Relaxed surfaces of Cu2ScAl (Fm-3m)

Miller indices refer to the conventional cell with roughly a = 6.2 Å. A slab's termination, or an adsorbate's site, needn't be the most stable one. Unless it was free, the lattice is the bulk crystal's, which may come from another functional.

A (110) slab (7 Al, 14 Cu and 7 Sc atoms), relaxed in r2SCAN:
28
Lattice="4.3551 0 0 0 6.159 0 0 0 27.9652" pbc="T T F"
Sc 0 0 7.285
Cu 2.178 1.663 7.557
Al 0 3.079 7.577
Cu 2.178 4.496 7.557
Al 2.178 0 9.576
Cu 0 1.436 9.555
Cu 0 4.723 9.555
Sc 2.178 3.079 9.713
Sc 0 0 11.792
Cu 2.178 1.498 11.836
Al 0 3.079 11.794
Cu 2.178 4.661 11.836
Al 2.178 0 13.983
Cu 0 1.546 13.983
Sc 2.178 3.079 13.983
Cu 0 4.613 13.983
Cu 2.178 1.498 16.129
Cu 2.178 4.661 16.129
Sc 0 0 16.173
Al 0 3.079 16.171
Sc 2.178 3.079 18.252
Al 2.178 0 18.39
Cu 0 1.436 18.41
Cu 0 4.723 18.41
Cu 2.178 1.663 20.408
Al 0 3.079 20.388
Cu 2.178 4.496 20.408
Sc 0 0 20.68

A (111) slab (4 Al, 8 Cu and 4 Sc atoms), relaxed in r2SCAN with the first 6 atoms held:
16
Lattice="4.3551 0 0 -2.1775 3.7716 0 0 0 28.2346" pbc="T T F"
Cu 2.178 1.257 11.895
Al 0 0 12.784
Cu 0 2.514 13.673
Sc 2.178 1.257 14.562
Cu 0 0 15.451
Al 0 2.514 16.34
Sc 0 0 7.454
Cu 0 2.514 8.348
Al 2.178 1.257 9.205
Cu 0 0 10.078
Sc 0 2.514 11.003
Cu 2.178 1.257 17.162
Sc 0 0 18.177
Al 2.178 1.257 19.869
Cu 0 2.514 19.86
Cu 0 0 20.61

A (100) slab (5 Al, 10 Cu and 5 Sc atoms), relaxed in r2SCAN with the first 8 atoms held:
20
Lattice="4.3551 0 0 0 4.3551 0 0 0 28.7577" pbc="T T F"
Sc 0 0 12.069
Al 2.178 2.178 12.069
Cu 2.178 0 13.609
Cu 0 2.178 13.609
Al 0 0 15.149
Sc 2.178 2.178 15.149
Cu 2.178 0 16.688
Cu 0 2.178 16.688
Cu 2.178 0 7.515
Cu 0 2.178 7.515
Al 0 0 8.936
Sc 2.178 2.178 9.04
Cu 2.178 0 10.548
Cu 0 2.178 10.548
Sc 0 0 18.19
Al 2.178 2.178 18.253
Cu 2.178 0 19.804
Cu 0 2.178 19.804
Al 0 0 21.195
Sc 2.178 2.178 21.427

A (331) slab (16 Al, 32 Cu and 16 Sc atoms), relaxed in r2SCAN:
64
Lattice="4.3551 0 0 0 18.9833 0 0 0 26.2038" pbc="T T F"
Sc 0 0.087 7.562
Cu 0 7.853 8.011
Cu 2.178 17.447 7.953
Al 0 16.12 8.257
Al 2.178 6.526 8.351
Cu 2.178 14.719 8.546
Sc 0 13.057 8.621
Sc 2.178 3.508 8.736
Cu 0 5.193 8.698
Cu 2.178 8.931 8.932
Cu 2.178 11.523 9.192
Cu 0 2.085 9.281
Al 0 10.065 9.457
Al 2.178 0.565 9.589
Cu 0 18.056 9.985
Sc 0 7.19 10.381
Sc 2.178 16.53 10.381
Cu 0 14.914 10.545
Cu 2.178 5.454 10.662
Al 2.178 13.477 10.858
Al 0 4.065 11.001
Cu 0 12.048 11.158
Cu 2.178 2.618 11.26
Sc 2.178 10.37 11.497
Sc 0 1.05 11.711
Cu 2.178 18.545 12.07
Cu 0 8.989 12.252
Al 0 16.953 12.413
Al 2.178 7.42 12.531
Cu 2.178 15.412 12.765
Cu 0 6.041 12.891
Sc 0 13.971 13.03
Sc 2.178 4.513 13.174
Cu 2.178 12.443 13.313
Cu 0 3.071 13.438
Al 0 11.064 13.673
Al 2.178 1.531 13.791
Cu 2.178 9.495 13.952
Cu 0 18.922 14.134
Sc 2.178 17.433 14.492
Sc 0 8.114 14.707
Cu 0 15.865 14.943
Cu 2.178 6.435 15.046
Al 2.178 14.418 15.203
Al 0 5.007 15.345
Cu 0 13.03 15.541
Cu 2.178 3.57 15.659
Sc 0 1.954 15.823
Sc 2.178 11.294 15.823
Cu 2.178 0.427 16.219
Al 0 17.919 16.614
Al 2.178 8.419 16.747
Cu 2.178 16.399 16.923
Cu 0 6.961 17.012
Cu 0 9.552 17.272
Cu 2.178 13.29 17.505
Sc 0 14.975 17.468
Sc 2.178 5.426 17.582
Cu 0 3.764 17.658
Al 2.178 2.364 17.947
Al 0 11.958 17.853
Cu 2.178 10.631 18.193
Cu 0 1.037 18.251
Sc 2.178 18.397 18.642

A (211) slab (9 Al, 18 Cu and 9 Sc atoms), relaxed in r2SCAN:
36
Lattice="4.3551 0 0 0 10.6677 0 0 0 24.9576" pbc="T T F"
Al 2.178 5.28 7.493
Sc 2.178 10.587 7.508
Cu 2.178 2.684 7.599
Cu 2.178 7.906 7.722
Cu 0 4.032 7.831
Sc 0 6.777 8.593
Cu 0 9.51 8.622
Al 0 1.644 8.675
Sc 2.178 3.622 9.895
Cu 2.178 0.921 9.999
Al 2.178 8.881 9.991
Cu 2.178 6.273 10.066
Cu 0 7.912 11.047
Sc 0 10.617 11.174
Cu 0 2.629 11.252
Al 0 5.334 11.332
Cu 2.178 4.41 12.449
Al 2.178 1.778 12.479
Sc 2.178 7.112 12.479
Cu 2.178 9.814 12.509
Al 0 8.89 13.626
Cu 0 0.927 13.705
Sc 0 3.606 13.783
Cu 0 6.312 13.911
Cu 2.178 7.951 14.892
Cu 2.178 2.635 14.959
Al 2.178 5.342 14.966
Sc 2.178 10.601 15.063
Al 0 1.912 16.282
Cu 0 4.714 16.336
Sc 0 7.447 16.364
Cu 0 10.192 17.126
Cu 2.178 6.317 17.236
Cu 2.178 0.872 17.359
Sc 2.178 3.637 17.45
Al 2.178 8.944 17.464

A (331) slab (8 Al, 16 Cu and 8 Sc atoms), relaxed in r2SCAN with the first 12 atoms held:
32
Lattice="4.3551 0 0 2.1775 9.4916 0 0 0 25.8505" pbc="T T F"
Al 4.355 3.996 10.982
Cu 2.178 2.498 11.336
Sc 4.355 0.999 11.689
Cu 4.355 8.992 12.042
Al 2.178 7.493 12.395
Cu 4.355 5.995 12.749
Sc 2.178 4.496 13.102
Cu 4.355 2.997 13.455
Al 2.178 1.499 13.808
Cu 0 0 14.162
Sc 4.355 7.993 14.515
Cu 2.178 6.494 14.868
Sc 4.355 0.003 7.542
Cu 4.355 7.875 7.913
Al 2.178 6.537 8.264
Cu 4.355 5.125 8.59
Sc 2.178 3.437 8.738
Cu 4.355 2.017 9.251
Al 2.178 0.507 9.56
Cu 2.178 8.508 9.963
Sc 4.355 6.995 10.339
Cu 2.178 5.403 10.582
Al 4.355 4.987 15.25
Cu 2.178 3.554 15.559
Sc 4.355 1.869 15.891
Al 2.178 8.429 16.618
Cu 4.355 6.986 16.899
Cu 2.178 0.098 17.106
Sc 2.178 5.478 17.444
Cu 4.355 3.852 17.556
Al 2.178 2.467 17.871
Cu 4.355 1.081 18.196

A (221) slab (10 Al, 20 Cu and 10 Sc atoms), relaxed in r2SCAN:
40
Lattice="4.3551 0 0 0 13.0652 0 0 0 25.165" pbc="T T F"
Cu 2.178 4.301 7.682
Sc 2.178 9.628 7.972
Al 0 3.016 8.164
Cu 0 5.48 8.485
Cu 0 8.091 8.504
Cu 2.178 1.697 8.639
Sc 0 0.034 8.811
Al 2.178 6.665 8.868
Cu 2.178 11.75 9.518
Al 0 10.218 9.942
Sc 2.178 3.865 10.097
Cu 2.178 8.758 10.48
Cu 0 2.145 10.556
Sc 0 7.143 10.894
Al 2.178 0.784 11.065
Cu 0 12.417 11.372
Cu 2.178 5.854 11.759
Sc 2.178 10.932 12.031
Al 0 4.288 12.175
Cu 0 9.402 12.457
Cu 2.178 2.937 12.708
Al 2.178 8.052 12.99
Sc 0 1.407 13.134
Cu 0 6.485 13.406
Cu 2.178 12.987 13.793
Al 0 11.555 14.1
Sc 2.178 5.196 14.271
Cu 2.178 10.194 14.609
Cu 0 3.581 14.685
Sc 0 8.474 15.068
Al 2.178 2.121 15.223
Cu 0 0.589 15.647
Al 0 5.675 16.297
Sc 2.178 12.305 16.354
Cu 0 10.642 16.526
Cu 2.178 4.248 16.661
Cu 2.178 6.859 16.68
Al 2.178 9.323 17.001
Sc 0 2.711 17.193
Cu 0 8.039 17.483

A (531) slab (20 Al, 40 Cu and 20 Sc atoms), relaxed in r2SCAN:
80
Lattice="7.5432 0 0 2.5144 14.8754 0 0 0 25.3106" pbc="T T F"
Sc 9.948 14.808 7.499
Cu 2.379 0.973 7.917
Cu 3.718 8.248 7.974
Al 5.001 1.715 8.089
Al 6.234 9.148 8.086
Cu 7.584 2.488 8.288
Sc 2.567 3.517 8.299
Cu 8.758 9.94 8.353
Sc 3.842 10.9 8.401
Cu 5.098 4.245 8.845
Cu 8.09 7.545 8.9
Cu 6.44 11.511 8.94
Al 7.578 5.035 9.051
Al 8.871 12.452 9.054
Cu 2.689 6.075 9.207
Cu 3.791 13.436 9.266
Sc 6.344 14.199 9.378
Sc 5.308 6.876 9.554
Cu 6.319 0.183 9.801
Al 1.246 1.041 10.093
Al 2.61 8.509 10.14
Cu 3.692 1.984 10.273
Cu 4.987 9.47 10.386
Sc 6.315 2.752 10.569
Sc 7.605 9.963 10.628
Cu 1.367 3.588 10.707
Cu 2.596 11.039 10.8
Al 3.742 4.516 11.036
Al 5.031 11.939 11.088
Cu 7.533 12.641 11.274
Cu 6.185 5.277 11.446
Sc 1.197 6.239 11.45
Sc 2.509 13.582 11.656
Cu 5.055 14.438 11.787
Cu 3.797 6.914 11.934
Al 5.002 0.42 12.106
Al 6.206 7.852 12.272
Cu 7.543 1.228 12.416
Cu 8.855 8.634 12.535
Sc 2.511 2.127 12.618
Sc 3.775 9.561 12.693
Cu 4.974 3.054 12.776
Cu 6.287 10.46 12.895
Al 7.623 3.835 13.039
Al 8.827 11.268 13.204
Cu 2.489 4.774 13.376
Cu 3.745 12.125 13.524
Sc 6.291 12.981 13.654
Sc 5.089 5.449 13.861
Cu 7.644 6.411 13.864
Cu 8.81 13.922 14.036
Al 3.77 14.624 14.223
Al 2.544 7.172 14.275
Cu 3.69 0.648 14.511
Cu 4.919 8.1 14.604
Sc 6.225 1.725 14.682
Sc 7.515 8.936 14.742
Cu 1.299 2.218 14.925
Cu 2.594 9.703 15.037
Al 3.676 3.179 15.171
Al 5.04 10.647 15.217
Cu 7.51 11.505 15.51
Sc 0.978 4.812 15.757
Sc 2.456 12.365 15.932
Cu 5.009 13.127 16.045
Cu 3.597 5.613 16.104
Al 6.251 6.653 16.26
Al 7.472 14.112 16.256
Cu 7.389 0.177 16.371
Cu 5.739 4.142 16.41
Cu 8.731 7.442 16.466
Sc 2.444 0.788 16.909
Cu 5.072 1.748 16.958
Sc 3.719 8.171 17.011
Cu 6.246 9.2 17.023
Al 7.595 2.54 17.225
Al 8.828 9.973 17.222
Cu 2.568 3.44 17.337
Cu 3.907 10.714 17.393
Sc 6.395 11.755 17.812
